Relaxed structures from a DFT study of the coincidence interface of Al(111) with Ti(0001)

They can include metastable forms and reference structures, such as a clean host or a free molecule. Learned potentials proposed many of the starting structures, and made any amorphous part.

A slab (Al49Ti48), relaxed in r2SCAN with the first 12 atoms held:
97
Lattice="9.8877 2.4466 0 -7.0626 7.3397 0 0 0 28.9257" pbc="T T F"
Ti 3.296 0.816 22.921
Ti 0.471 1.631 22.921
Ti 8.24 2.039 22.921
Ti -2.354 2.447 22.921
Ti 5.415 2.854 22.921
Ti 2.59 3.67 22.921
Ti -0.235 4.485 22.921
Ti -3.06 5.301 22.921
Ti 4.708 5.709 22.921
Ti -5.886 6.116 22.921
Ti 1.883 6.524 22.921
Ti -0.942 7.34 22.921
Al 1.147 1.229 7.037
Al 5.41 3.646 7.047
Al -3.068 3.66 6.988
Al -4.498 6.12 6.991
Al -1.646 6.118 7.013
Al 4.001 6.097 7.033
Al 3.996 1.213 7.059
Al -0.241 3.697 7.055
Al 2.586 3.659 7.076
Al 8.23 3.665 7.065
Al 1.195 6.122 7.071
Al -0.234 8.565 7.095
Al 2.55 8.554 7.085
Al -3.067 5.303 9.229
Al -1.645 2.849 9.318
Al -0.22 5.346 9.348
Al 5.422 5.268 9.307
Al 3.99 7.73 9.311
Al -4.516 7.752 9.305
Al -0.24 0.404 9.388
Al 4 2.829 9.384
Al 1.162 2.862 9.382
Al 6.832 2.85 9.403
Al 2.607 5.283 9.384
Al -1.627 7.728 9.373
Al 1.153 7.728 9.439
Al -1.63 4.541 11.471
Al -3.118 6.924 11.469
Al 5.429 6.913 11.463
Al 2.518 2.054 11.649
Al 4.044 4.424 11.649
Al 6.834 4.499 11.611
Al -5.899 6.937 11.607
Al 5.406 1.931 11.667
Al -0.282 2.081 11.657
Al 1.179 4.586 11.652
Al 2.642 6.926 11.656
Al 1.142 9.331 11.689
Al -3.046 5.324 13.638
Al -0.447 4.021 13.841
Al 4.406 6.146 13.846
Al -3.241 8.214 13.839
Al 1.045 1.216 13.93
Al 5.507 3.592 13.928
Al 2.604 3.652 13.918
Al 1.248 6.243 13.903
Al 2.706 8.484 13.948
Al -0.327 8.552 13.939
Al 8.26 3.786 13.959
Ti 6.424 6.001 15.814
Ti -4.374 6.526 15.817
Ti -1.349 5.804 15.868
Ti -0.026 0.107 16.215
Ti 5.003 1.284 16.198
Ti 2.23 2.019 16.175
Ti -0.674 2.772 16.197
Ti 6.973 3.192 16.226
Ti 4.2 4.179 16.165
Ti 1.353 4.804 16.158
Ti 3.437 6.954 16.194
Ti 0.804 7.701 16.212
Ti -3.072 5.295 18.141
Ti -0.304 4.544 18.332
Ti 7.501 4.915 18.334
Ti 4.803 5.737 18.327
Ti -5.857 6.141 18.339
Ti -0.939 7.308 18.34
Ti -3.781 8.052 18.329
Ti 0.496 1.688 18.435
Ti 5.339 2.846 18.436
Ti 2.59 3.674 18.41
Ti 1.92 6.467 18.427
Ti 1.18 9.375 18.409
Ti -3.519 3.691 20.72
Ti -1.439 5.709 20.725
Ti -4.226 6.503 20.721
Ti 2.162 2.024 20.77
Ti -0.708 2.854 20.779
Ti 7.066 3.281 20.77
Ti 4.228 4.123 20.772
Ti 1.378 4.866 20.771
Ti 3.533 6.934 20.777
Ti -7.047 7.327 20.774
Ti 0.689 7.74 20.772
Ti -2.118 8.562 20.781

A slab (Al50Ti48), relaxed in r2SCAN with the first 12 atoms held:
98
Lattice="9.8877 2.4466 0 -7.0626 7.3397 0 0 0 28.9257" pbc="T T F"
Ti 0.469 1.588 22.921
Ti 5.413 2.811 22.921
Ti 2.588 3.627 22.921
Ti -0.237 4.442 22.921
Ti 7.532 4.85 22.921
Ti -3.062 5.258 22.921
Ti 4.707 5.666 22.921
Ti 1.882 6.481 22.921
Ti -0.943 7.297 22.921
Ti -3.768 8.112 22.921
Ti 4 8.52 22.921
Ti 1.175 9.336 22.921
Al 2.364 3.217 6.841
Al 5.17 3.21 6.841
Al -3.302 8.123 6.841
Al 0.934 0.77 6.853
Al -0.468 3.203 6.891
Al 7.992 3.226 6.89
Al -4.699 5.672 6.89
Al -1.873 5.678 6.891
Al 0.94 5.653 6.89
Al 3.766 5.672 6.853
Al 6.574 5.67 6.891
Al -0.467 8.109 6.853
Al 2.352 8.112 6.853
Al -1.874 2.438 9.217
Al 0.958 2.427 9.173
Al 3.765 2.404 9.174
Al 6.583 2.394 9.177
Al 9.421 2.403 9.183
Al -3.273 4.823 9.217
Al -0.508 4.843 9.217
Al 2.365 4.849 9.177
Al 5.188 4.823 9.173
Al -4.715 7.308 9.177
Al -1.914 7.301 9.173
Al 0.937 7.303 9.183
Al 3.761 7.292 9.183
Al -0.42 1.676 11.412
Al 6.696 3.964 11.439
Al 0.948 4.162 11.439
Al -3.412 6.425 11.439
Al 5.227 6.392 11.412
Al -0.575 6.483 11.412
Al 5.134 1.548 11.505
Al 2.339 1.646 11.505
Al 3.822 4.017 11.505
Al -6.152 6.491 11.472
Al 2.376 6.502 11.472
Al 0.946 8.897 11.472
Al 3.765 2.404 13.826
Al 8.571 3.607 13.839
Al -4.659 4.98 13.839
Al 3.05 5.278 13.838
Al 0.32 5.964 13.839
Al -5.429 7.686 13.838
Al 2.352 8.112 13.795
Al -0.451 8.926 13.838
Al 0.855 3.114 13.853
Al -1.885 4.035 13.871
Al 5.835 4.568 13.853
Al -2.458 6.868 13.853
Ti 2.119 1.986 16.08
Ti -0.726 2.786 16.124
Ti 7.015 3.228 16.1
Ti 4.226 4.038 16.08
Ti 1.426 4.806 16.1
Ti -1.383 5.663 16.124
Ti 6.341 6.102 16.124
Ti -4.209 6.516 16.1
Ti 3.544 6.903 16.067
Ti 0.71 7.685 16.067
Ti -2.113 8.527 16.08
Ti 2.804 9.749 16.067
Ti 1.88 6.482 18.337
Ti 4.001 8.518 18.337
Ti 1.177 9.337 18.337
Ti 0.484 1.579 18.353
Ti 5.4 2.813 18.365
Ti 2.593 3.615 18.365
Ti -0.229 4.44 18.361
Ti 7.525 4.845 18.361
Ti -3.064 5.266 18.361
Ti 4.691 5.658 18.353
Ti -0.943 7.314 18.353
Ti -3.761 8.122 18.365
Ti 2.116 1.998 20.763
Ti -0.705 2.81 20.763
Ti 7.062 3.214 20.761
Ti 4.238 4.034 20.763
Ti 1.415 4.854 20.761
Ti -1.414 5.669 20.763
Ti 6.352 6.072 20.763
Ti -4.244 6.483 20.761
Ti 3.529 6.89 20.756
Ti 0.706 7.704 20.756
Ti -2.122 8.519 20.763
Ti 2.823 9.742 20.756

A slab (Al51Ti48), relaxed in r2SCAN with the first 12 atoms held:
99
Lattice="9.8877 2.4466 0 -7.0626 7.3397 0 0 0 28.9257" pbc="T T F"
Ti 3.299 0.816 22.921
Ti 0.474 1.631 22.921
Ti 8.242 2.039 22.921
Ti -2.351 2.447 22.921
Ti 5.417 2.855 22.921
Ti 2.592 3.67 22.921
Ti -0.233 4.486 22.921
Ti -3.058 5.301 22.921
Ti 4.711 5.709 22.921
Ti -5.883 6.117 22.921
Ti 1.886 6.524 22.921
Ti -0.939 7.34 22.921
Al -2.829 3.252 6.727
Al 0 3.254 6.733
Al -4.241 5.716 6.733
Al -1.41 5.709 6.699
Al 1.428 5.709 6.727
Al -2.829 8.166 6.727
Al 0.012 8.157 6.733
Al 1.41 0.823 6.771
Al 2.828 3.269 6.75
Al 5.647 3.259 6.75
Al 8.475 3.255 6.771
Al 4.246 5.705 6.75
Al 2.836 8.157 6.771
Al -2.817 4.872 9.027
Al 0.019 4.908 9.027
Al -1.431 7.346 9.027
Al 0.003 0 9.145
Al -1.391 2.448 9.082
Al 4.235 2.45 9.104
Al 1.434 2.456 9.114
Al 7.049 2.459 9.114
Al 2.833 4.897 9.104
Al 5.653 4.887 9.104
Al -4.243 7.324 9.082
Al 4.239 7.32 9.114
Al 1.405 7.355 9.082
Al -1.347 4.086 11.28
Al -2.847 6.466 11.28
Al -0.035 6.575 11.28
Al 2.788 1.619 11.427
Al 5.556 1.604 11.409
Al 0.046 1.66 11.432
Al 7.096 4.049 11.427
Al 1.44 4.176 11.409
Al -5.644 6.473 11.432
Al 5.726 6.454 11.409
Al 2.837 6.565 11.427
Al 1.369 8.994 11.432
Al 4.24 4.078 11.497
Al 1.654 0.46 13.806
Al 3.845 2.436 13.83
Al 0.856 3.187 13.838
Al 8.667 3.647 13.806
Al 5.86 4.557 13.83
Al -4.727 5.008 13.838
Al 3.016 5.241 13.83
Al 2.4 8.127 13.806
Al -0.358 8.932 13.838
Al -1.958 4.115 13.868
Al 0.245 6.031 13.868
Al -2.516 6.981 13.868
Ti 0.003 0 16.066
Ti 4.986 1.241 16.105
Ti 2.141 2.043 16.081
Ti -0.739 2.848 16.095
Ti 7.052 3.277 16.081
Ti 4.24 4.078 16.091
Ti 1.411 4.851 16.105
Ti -1.41 5.709 16.119
Ti 6.324 6.142 16.105
Ti -4.223 6.558 16.095
Ti 3.528 6.913 16.081
Ti 0.732 7.72 16.095
Ti 0.481 1.63 18.332
Ti 8.24 2.046 18.332
Ti 4 8.558 18.332
Ti 3.306 0.821 18.352
Ti 5.418 2.864 18.36
Ti 2.6 3.665 18.36
Ti -0.231 4.48 18.361
Ti 7.528 4.897 18.352
Ti -3.063 5.303 18.361
Ti 4.702 5.705 18.36
Ti 1.887 6.516 18.352
Ti -0.935 7.344 18.361
Ti 0.003 0 20.755
Ti 4.943 1.224 20.763
Ti 2.118 2.04 20.76
Ti -0.702 2.851 20.76
Ti 7.066 3.259 20.76
Ti -3.527 3.667 20.763
Ti 4.24 4.078 20.764
Ti 1.417 4.896 20.763
Ti -1.41 5.709 20.764
Ti -4.238 6.525 20.76
Ti 3.536 6.935 20.76
Ti 0.711 7.75 20.76

A slab (Al51Ti48), relaxed in r2SCAN with the first 12 atoms held:
99
Lattice="9.8877 2.4466 0 -7.0626 7.3397 0 0 0 28.9257" pbc="T T F"
Ti 3.282 0.849 22.921
Ti 0.457 1.664 22.921
Ti 8.225 2.072 22.921
Ti -2.369 2.48 22.921
Ti 5.4 2.887 22.921
Ti 2.575 3.703 22.921
Ti -0.25 4.518 22.921
Ti -3.075 5.334 22.921
Ti 4.694 5.742 22.921
Ti -5.9 6.149 22.921
Ti 1.869 6.557 22.921
Ti -0.956 7.373 22.921
Al 2.334 1.664 6.718
Al 5.168 1.659 6.718
Al 3.755 4.116 6.718
Al -0.481 1.663 6.763
Al -1.898 4.111 6.786
Al 0.918 4.124 6.752
Al 6.594 4.112 6.752
Al -3.317 6.543 6.752
Al -6.139 6.55 6.753
Al -0.487 6.562 6.763
Al 2.336 6.564 6.753
Al 5.162 6.554 6.763
Al 0.935 9.004 6.753
Al 2.328 3.281 9.036
Al 5.158 3.312 9.036
Al -3.292 8.185 9.036
Al 0.93 0.823 9.087
Al -0.489 3.278 9.127
Al 7.987 3.295 9.117
Al -4.721 5.745 9.117
Al -1.881 5.747 9.127
Al 0.929 5.739 9.117
Al 3.729 5.753 9.087
Al 6.565 5.753 9.127
Al -0.464 8.203 9.087
Al 2.34 8.188 9.127
Al 3.752 2.48 11.24
Al 0.949 2.394 11.363
Al -1.909 2.49 11.443
Al 6.573 2.572 11.379
Al -3.295 4.931 11.443
Al -0.488 4.911 11.443
Al 2.262 4.876 11.379
Al 5.08 4.95 11.363
Al -4.64 7.331 11.379
Al -1.834 7.434 11.363
Al 9.454 2.465 11.48
Al 3.714 7.335 11.48
Al 0.914 7.425 11.48
Al -1.203 1.274 13.837
Al 0.96 3.403 13.836
Al -1.898 4.111 13.793
Al 5.948 4.437 13.836
Al -4.702 4.927 13.837
Al 0.212 6.131 13.837
Al -2.713 6.939 13.836
Al 2.34 8.188 13.841
Al 1.559 0.548 13.851
Al 3.752 2.48 13.895
Al 3.176 5.345 13.851
Al -0.541 8.886 13.851
Ti -0.034 0.038 16.103
Ti 4.913 1.231 16.116
Ti 2.091 2.099 16.116
Ti -0.714 2.898 16.081
Ti 7.054 3.251 16.099
Ti -3.54 3.691 16.081
Ti 4.254 4.109 16.116
Ti 1.434 4.953 16.099
Ti -1.44 5.742 16.081
Ti -4.293 6.575 16.099
Ti 3.531 6.98 16.103
Ti 0.698 7.761 16.103
Ti -2.37 2.475 18.337
Ti -0.245 4.519 18.337
Ti -3.078 5.337 18.337
Ti 3.277 0.848 18.365
Ti 0.448 1.662 18.357
Ti 8.224 2.063 18.367
Ti 5.403 2.883 18.365
Ti 2.578 3.707 18.365
Ti 4.696 5.751 18.357
Ti -5.907 6.155 18.367
Ti 1.877 6.561 18.367
Ti -0.949 7.366 18.357
Ti -0.013 0.033 20.767
Ti 4.931 1.257 20.765
Ti 2.104 2.07 20.765
Ti -0.721 2.889 20.76
Ti 7.051 3.299 20.763
Ti -3.544 3.703 20.76
Ti 4.222 4.112 20.765
Ti 1.393 4.926 20.763
Ti -1.428 5.741 20.76
Ti -4.249 6.553 20.763
Ti 3.516 6.964 20.767
Ti 0.691 7.782 20.767

A slab (Al51Ti48), relaxed in r2SCAN with the first 12 atoms held:
99
Lattice="9.8877 2.4466 0 -7.0626 7.3397 0 0 0 28.9257" pbc="T T F"
Ti 3.287 0.825 22.921
Ti 0.462 1.64 22.921
Ti 8.231 2.048 22.921
Ti -2.363 2.456 22.921
Ti 5.406 2.863 22.921
Ti 2.581 3.679 22.921
Ti -0.244 4.494 22.921
Ti -3.069 5.31 22.921
Ti 4.7 5.718 22.921
Ti -5.894 6.126 22.921
Ti 1.875 6.533 22.921
Ti -0.95 7.349 22.921
Al 1.264 1.344 6.746
Al 4.097 1.333 6.729
Al -2.973 3.765 6.717
Al -0.14 3.779 6.74
Al 2.68 3.777 6.749
Al -4.384 6.231 6.704
Al -1.543 6.223 6.711
Al 4.092 6.219 6.731
Al 5.5 3.766 6.759
Al 8.331 3.775 6.773
Al 1.283 6.221 6.751
Al -0.134 8.672 6.769
Al 2.679 8.675 6.759
Al -2.961 5.413 9.006
Al -4.399 7.853 9.049
Al -0.14 0.505 9.121
Al -1.531 2.973 9.086
Al 1.28 2.963 9.115
Al 4.081 2.972 9.112
Al 6.92 2.971 9.137
Al -0.134 5.421 9.074
Al 2.681 5.397 9.112
Al 5.521 5.401 9.071
Al 1.264 7.847 9.126
Al 4.095 7.829 9.057
Al -1.573 7.871 9.065
Al -4.326 4.557 11.281
Al -1.522 4.671 11.317
Al -3.021 7.044 11.266
Al 5.447 2.146 11.414
Al -0.142 2.182 11.425
Al 6.985 4.613 11.407
Al -5.819 6.964 11.359
Al 2.735 6.987 11.421
Al -0.17 7.101 11.392
Al 2.601 2.112 11.458
Al 8.329 2.137 11.451
Al 4.135 4.546 11.465
Al 1.284 4.644 11.486
Al 1.735 0.47 13.847
Al 3.863 2.462 13.839
Al 0.939 3.212 13.834
Al 8.656 3.681 13.795
Al 5.818 4.521 13.836
Al 3.007 5.372 13.834
Al 0.201 6.026 13.838
Al 2.371 8.251 13.808
Al -0.415 8.922 13.795
Al -1.976 4.017 13.859
Al -4.75 4.983 13.872
Al -2.531 6.899 13.875
Ti 0.013 0.035 16.076
Ti 2.15 2.062 16.103
Ti -0.712 2.847 16.087
Ti 7.043 3.268 16.069
Ti 4.216 4.107 16.095
Ti 1.404 4.879 16.097
Ti -1.415 5.679 16.114
Ti 6.317 6.131 16.112
Ti -4.224 6.55 16.118
Ti 3.505 6.961 16.098
Ti 0.712 7.728 16.072
Ti -2.093 8.567 16.095
Ti 8.234 2.043 18.324
Ti -2.355 2.451 18.344
Ti 5.408 2.873 18.347
Ti 3.3 0.831 18.366
Ti 0.475 1.639 18.351
Ti 2.587 3.682 18.37
Ti -0.234 4.482 18.365
Ti -3.065 5.307 18.372
Ti 4.693 5.721 18.365
Ti -5.896 6.127 18.354
Ti 1.871 6.525 18.356
Ti -0.941 7.348 18.351
Ti 4.937 1.232 20.762
Ti 2.108 2.047 20.765
Ti 9.877 2.456 20.758
Ti -0.714 2.864 20.762
Ti 7.058 3.268 20.757
Ti -3.535 3.674 20.763
Ti 4.232 4.083 20.765
Ti 1.407 4.904 20.766
Ti -1.417 5.721 20.764
Ti -4.248 6.533 20.764
Ti 3.526 6.94 20.763
Ti 0.702 7.76 20.759

A slab (Al51Ti48), relaxed in r2SCAN with the first 12 atoms held:
99
Lattice="9.8877 2.4466 0 -7.0626 7.3397 0 0 0 28.9257" pbc="T T F"
Ti 3.761 2.437 22.921
Ti 0.936 3.252 22.921
Ti 8.705 3.66 22.921
Ti -1.889 4.068 22.921
Ti 5.88 4.476 22.921
Ti 3.055 5.291 22.921
Ti 0.23 6.107 22.921
Ti -2.596 6.922 22.921
Ti 5.173 7.33 22.921
Ti -5.421 7.738 22.921
Ti 2.348 8.146 22.921
Ti -0.477 8.961 22.921
Al 3.759 1.62 6.742
Al -3.308 4.063 6.746
Al 5.16 4.074 6.734
Al 7.998 4.07 6.742
Al -4.707 6.512 6.746
Al -1.887 6.5 6.734
Al 0.938 6.514 6.742
Al 3.76 6.522 6.746
Al -0.477 8.961 6.721
Al 2.36 8.97 6.734
Al 0.943 1.623 6.767
Al -0.479 4.061 6.767
Al 2.343 4.074 6.767
Al 6.575 3.266 9.047
Al -1.896 8.129 9.047
Al 0.953 8.148 9.047
Al -0.48 0.816 9.091
Al 2.337 0.794 9.115
Al 3.753 3.244 9.091
Al -1.894 3.269 9.115
Al -3.312 5.697 9.086
Al -0.466 5.697 9.091
Al 2.364 5.695 9.115
Al 5.176 5.709 9.086
Al 3.768 8.138 9.086
Al 0.936 3.252 9.166
Al 5.147 2.369 11.304
Al 7.953 2.494 11.304
Al -0.405 7.341 11.304
Al 3.752 4.831 11.406
Al -1.84 4.902 11.406
Al 6.511 4.88 11.387
Al -3.261 7.266 11.387
Al 5.173 7.33 11.432
Al -6.167 7.364 11.406
Al 2.383 7.397 11.387
Al 2.334 2.361 11.485
Al -0.536 2.487 11.485
Al 1.009 4.909 11.485
Al 3.339 0.917 13.842
Al 0.55 1.554 13.819
Al 2.599 3.767 13.819
Al -0.342 4.436 13.819
Al 7.599 4.786 13.842
Al -3.114 5.324 13.799
Al 4.755 5.724 13.799
Al 1.757 6.501 13.842
Al 3.992 8.496 13.799
Al 5.474 2.905 13.885
Al -1.033 7.356 13.885
Al 1.191 9.282 13.885
Ti 4.939 1.24 16.129
Ti 2.128 2.063 16.089
Ti -0.691 2.815 16.089
Ti 7.079 3.238 16.129
Ti 4.228 4.093 16.091
Ti 1.37 4.88 16.089
Ti -1.438 5.684 16.091
Ti 6.369 6.094 16.071
Ti -4.242 6.537 16.071
Ti 3.505 6.913 16.071
Ti -7.045 7.321 16.091
Ti 0.677 7.726 16.129
Ti -1.888 4.053 18.346
Ti 3.041 5.298 18.346
Ti 5.173 7.33 18.321
Ti -5.408 7.747 18.346
Ti 3.756 2.45 18.366
Ti 0.936 3.252 18.358
Ti 8.718 3.658 18.366
Ti 5.872 4.482 18.354
Ti 0.221 6.097 18.366
Ti -2.597 6.913 18.354
Ti 2.357 8.149 18.354
Ti -0.477 8.961 18.387
Ti 2.109 2.027 20.764
Ti -0.712 2.849 20.764
Ti 7.056 3.258 20.766
Ti 4.232 4.067 20.762
Ti 1.41 4.881 20.764
Ti -1.418 5.699 20.762
Ti 6.35 6.112 20.757
Ti -4.248 6.512 20.757
Ti 3.53 6.92 20.757
Ti 0.705 7.735 20.766
Ti -2.129 8.55 20.766
Ti 2.819 9.777 20.762

A slab (Al53Ti48), relaxed in r2SCAN with the first 12 atoms held:
101
Lattice="9.8877 2.4466 0 -7.0626 7.3397 0 0 0 28.9257" pbc="T T F"
Ti 3.285 0.826 22.921
Ti 0.46 1.641 22.921
Ti 8.229 2.049 22.921
Ti -2.365 2.457 22.921
Ti 5.404 2.865 22.921
Ti 2.579 3.68 22.921
Ti -0.246 4.496 22.921
Ti -3.072 5.311 22.921
Ti 4.697 5.719 22.921
Ti -5.897 6.127 22.921
Ti 1.872 6.534 22.921
Ti -0.953 7.35 22.921
Al 1.165 0.419 6.748
Al -0.256 2.867 6.737
Al 2.575 2.857 6.737
Al 5.404 2.865 6.708
Al 8.216 2.875 6.735
Al -4.483 5.312 6.748
Al -1.652 5.318 6.737
Al 1.169 5.301 6.737
Al 3.988 5.295 6.735
Al 6.812 5.319 6.737
Al -3.056 7.764 6.735
Al -0.238 7.758 6.737
Al 2.579 7.756 6.748
Al -1.659 2.064 9.097
Al 1.159 2.06 9.091
Al 3.997 2.056 9.077
Al 6.808 2.051 9.077
Al -3.058 4.496 9.091
Al -0.246 4.496 9.069
Al 2.565 4.488 9.097
Al 5.406 4.487 9.077
Al -4.465 6.942 9.07
Al -1.646 6.935 9.097
Al 1.16 6.931 9.091
Al 3.981 6.926 9.07
Al 2.57 9.405 9.07
Al -5.897 6.127 11.31
Al -0.26 1.212 11.405
Al 2.591 1.263 11.363
Al -1.645 3.713 11.421
Al 1.131 3.676 11.421
Al 3.997 3.674 11.422
Al 6.808 3.678 11.422
Al -3.083 6.149 11.405
Al -0.225 6.098 11.421
Al 2.604 6.126 11.405
Al 5.423 6.102 11.363
Al -1.657 8.582 11.422
Al 1.135 8.569 11.363
Al -4.818 5.11 13.68
Al -5.556 7.569 13.68
Al 2.572 8.147 13.68
Al 7.981 2.614 13.772
Al 2.481 3.276 13.765
Al 4.332 5.222 13.772
Al 7.221 5.19 13.765
Al -0.554 7.467 13.765
Al -3.165 8.098 13.772
Al 5.404 2.865 13.855
Al -0.246 4.496 13.883
Al -0.025 2.06 14.01
Al -2.467 5.522 14.01
Al 1.753 5.906 14.01
Ti -0.055 0.061 16.009
Ti 2.121 1.84 15.982
Ti 6.157 6.22 15.982
Ti -4.182 6.547 16.009
Ti 3.498 6.878 16.009
Ti 0.87 7.874 15.982
Ti 6.973 3.438 16.138
Ti 4.123 3.937 16.138
Ti -1.947 8.559 16.138
Ti -0.974 3.042 16.242
Ti 1.376 4.593 16.242
Ti -1.142 5.853 16.242
Ti -5.897 6.127 18.23
Ti 0.465 1.654 18.295
Ti 8.236 2.087 18.321
Ti -3.063 5.301 18.295
Ti 4.661 5.707 18.321
Ti 1.859 6.532 18.295
Ti -3.749 8.14 18.321
Ti 5.404 2.865 18.414
Ti 2.589 3.597 18.426
Ti 7.445 4.936 18.426
Ti -0.886 7.401 18.426
Ti -0.246 4.496 18.507
Ti 0 0.01 20.742
Ti -4.255 6.525 20.742
Ti 3.515 6.953 20.742
Ti 4.909 1.243 20.777
Ti 2.098 2.049 20.75
Ti -0.704 2.832 20.781
Ti 7.055 3.247 20.777
Ti -3.537 3.688 20.75
Ti 4.247 4.104 20.777
Ti 1.423 4.932 20.781
Ti -1.459 5.723 20.781
Ti 0.7 7.749 20.75

A slab (Al51Ti48), relaxed in r2SCAN with the first 12 atoms held:
99
Lattice="9.8877 2.4466 0 -7.0626 7.3397 0 0 0 28.9257" pbc="T T F"
Ti 3.289 0.828 22.921
Ti 0.463 1.643 22.921
Ti 8.232 2.051 22.921
Ti -2.362 2.459 22.921
Ti 5.407 2.867 22.921
Ti 2.582 3.682 22.921
Ti -0.243 4.498 22.921
Ti -3.068 5.313 22.921
Ti 4.701 5.721 22.921
Ti -5.893 6.129 22.921
Ti 1.876 6.537 22.921
Ti -0.949 7.352 22.921
Al 1.164 1.249 6.748
Al 3.994 1.238 6.73
Al -3.073 3.672 6.706
Al -0.24 3.682 6.73
Al 2.582 3.682 6.746
Al 5.399 3.671 6.748
Al -4.487 6.139 6.706
Al -1.644 6.129 6.706
Al 1.184 6.127 6.748
Al 3.993 6.127 6.73
Al 8.23 3.676 6.764
Al -0.237 8.576 6.764
Al 2.578 8.58 6.764
Al -3.068 5.313 9
Al -0.236 0.414 9.125
Al -1.632 2.877 9.065
Al 1.182 2.871 9.111
Al 3.985 2.875 9.111
Al 6.821 2.876 9.125
Al -0.237 5.329 9.06
Al 2.58 5.3 9.111
Al 5.418 5.3 9.06
Al 3.992 7.734 9.065
Al -4.497 7.757 9.06
Al -1.676 7.775 9.065
Al 1.161 7.757 9.125
Al -1.632 4.561 11.281
Al -3.134 6.933 11.281
Al 5.45 6.892 11.281
Al 5.352 2.039 11.417
Al -0.226 2.105 11.417
Al 6.894 4.508 11.385
Al -5.921 6.875 11.385
Al 2.621 6.902 11.417
Al -0.288 7.003 11.385
Al 2.516 2.031 11.471
Al 8.232 2.051 11.451
Al 4.045 4.45 11.471
Al 1.185 4.565 11.471
Al 1.726 0.46 13.84
Al 3.839 2.476 13.834
Al 0.91 3.197 13.834
Al 8.628 3.667 13.797
Al 5.801 4.552 13.84
Al 2.998 5.373 13.834
Al 0.22 6.035 13.84
Al 2.371 8.24 13.797
Al -0.427 8.926 13.797
Al -1.962 4.029 13.868
Al -4.733 4.997 13.868
Al -2.509 6.913 13.868
Ti 0.007 0.035 16.071
Ti 4.962 1.239 16.093
Ti 2.141 2.061 16.098
Ti -0.723 2.843 16.093
Ti 7.029 3.275 16.071
Ti 4.207 4.11 16.098
Ti 1.399 4.875 16.098
Ti -1.413 5.688 16.115
Ti 6.317 6.139 16.115
Ti -4.22 6.559 16.115
Ti 3.508 6.964 16.093
Ti 0.711 7.736 16.071
Ti 8.232 2.051 18.322
Ti -2.361 2.454 18.349
Ti -5.898 6.131 18.349
Ti -0.945 7.355 18.349
Ti 3.297 0.837 18.366
Ti 0.474 1.641 18.351
Ti 5.404 2.877 18.351
Ti 2.582 3.682 18.371
Ti -0.24 4.486 18.366
Ti -3.068 5.313 18.373
Ti 4.689 5.724 18.366
Ti 1.869 6.528 18.351
Ti -0.011 0.013 20.758
Ti 4.936 1.235 20.763
Ti 2.108 2.051 20.767
Ti -0.714 2.868 20.763
Ti 7.057 3.271 20.758
Ti -3.536 3.678 20.765
Ti 4.232 4.087 20.767
Ti 1.407 4.908 20.767
Ti -1.418 5.725 20.765
Ti -4.25 6.536 20.765
Ti 3.525 6.944 20.763
Ti 0.701 7.763 20.758

A slab (Al51Ti48), relaxed in r2SCAN with the first 12 atoms held:
99
Lattice="9.8877 2.4466 0 -7.0626 7.3397 0 0 0 28.9257" pbc="T T F"
Ti 3.287 0.825 22.921
Ti 0.462 1.64 22.921
Ti 8.231 2.048 22.921
Ti -2.363 2.456 22.921
Ti 5.406 2.863 22.921
Ti 2.581 3.679 22.921
Ti -0.244 4.494 22.921
Ti -3.069 5.31 22.921
Ti 4.7 5.718 22.921
Ti -5.894 6.126 22.921
Ti 1.875 6.533 22.921
Ti -0.95 7.349 22.921
Al 4.061 1.226 6.728
Al -3.008 3.658 6.713
Al -0.174 3.669 6.734
Al 2.648 3.67 6.747
Al -4.42 6.125 6.708
Al -1.579 6.116 6.706
Al 1.25 6.114 6.749
Al 4.059 6.113 6.734
Al 1.229 1.236 6.751
Al 5.465 3.658 6.754
Al 8.297 3.664 6.77
Al -0.169 8.564 6.763
Al 2.646 8.566 6.766
Al -2.999 5.299 9.004
Al -0.171 0.399 9.129
Al -1.565 2.864 9.075
Al 1.249 2.857 9.114
Al 4.049 2.863 9.11
Al 6.885 2.864 9.13
Al -0.168 5.316 9.062
Al 2.646 5.289 9.114
Al 5.483 5.29 9.07
Al -4.431 7.743 9.058
Al 1.227 7.744 9.125
Al 4.06 7.72 9.07
Al -1.61 7.762 9.06
Al -1.558 4.548 11.289
Al -3.059 6.92 11.27
Al 5.525 6.88 11.296
Al 5.407 2.029 11.413
Al -0.163 2.084 11.42
Al 6.953 4.493 11.398
Al -5.849 6.859 11.383
Al 2.691 6.894 11.423
Al -0.218 6.995 11.377
Al 2.575 2.013 11.463
Al 4.099 4.44 11.477
Al 1.248 4.555 11.475
Al 1.231 9.379 11.452
Al 1.718 0.466 13.842
Al 3.85 2.469 13.835
Al 0.911 3.196 13.835
Al 8.636 3.668 13.794
Al 5.81 4.546 13.838
Al 3.001 5.36 13.834
Al 0.211 6.022 13.842
Al 2.37 8.232 13.801
Al -0.417 8.918 13.799
Al -1.971 4.032 13.866
Al -4.744 5 13.868
Al -2.521 6.915 13.874
Ti 0.004 0.031 16.072
Ti 4.965 1.236 16.095
Ti 2.142 2.059 16.099
Ti -0.725 2.844 16.092
Ti 7.031 3.272 16.07
Ti 4.211 4.107 16.097
Ti 1.399 4.872 16.099
Ti -1.417 5.686 16.116
Ti 6.313 6.138 16.114
Ti -4.225 6.556 16.117
Ti 3.505 6.958 16.093
Ti 0.71 7.729 16.074
Ti 0.473 1.638 18.349
Ti 8.23 2.048 18.323
Ti 7.525 4.898 18.347
Ti 3.987 8.573 18.35
Ti 3.296 0.833 18.366
Ti 5.404 2.874 18.351
Ti 2.583 3.68 18.37
Ti -0.24 4.483 18.365
Ti -3.069 5.309 18.373
Ti 4.688 5.722 18.366
Ti 1.868 6.525 18.353
Ti -0.946 7.351 18.351
Ti 4.935 1.232 20.763
Ti 2.107 2.048 20.765
Ti 9.876 2.456 20.758
Ti -0.715 2.864 20.762
Ti 7.056 3.268 20.758
Ti 4.23 4.084 20.766
Ti 1.406 4.905 20.766
Ti -1.419 5.721 20.764
Ti 6.35 6.121 20.764
Ti -4.25 6.533 20.764
Ti 3.524 6.941 20.763
Ti 0.7 7.76 20.758
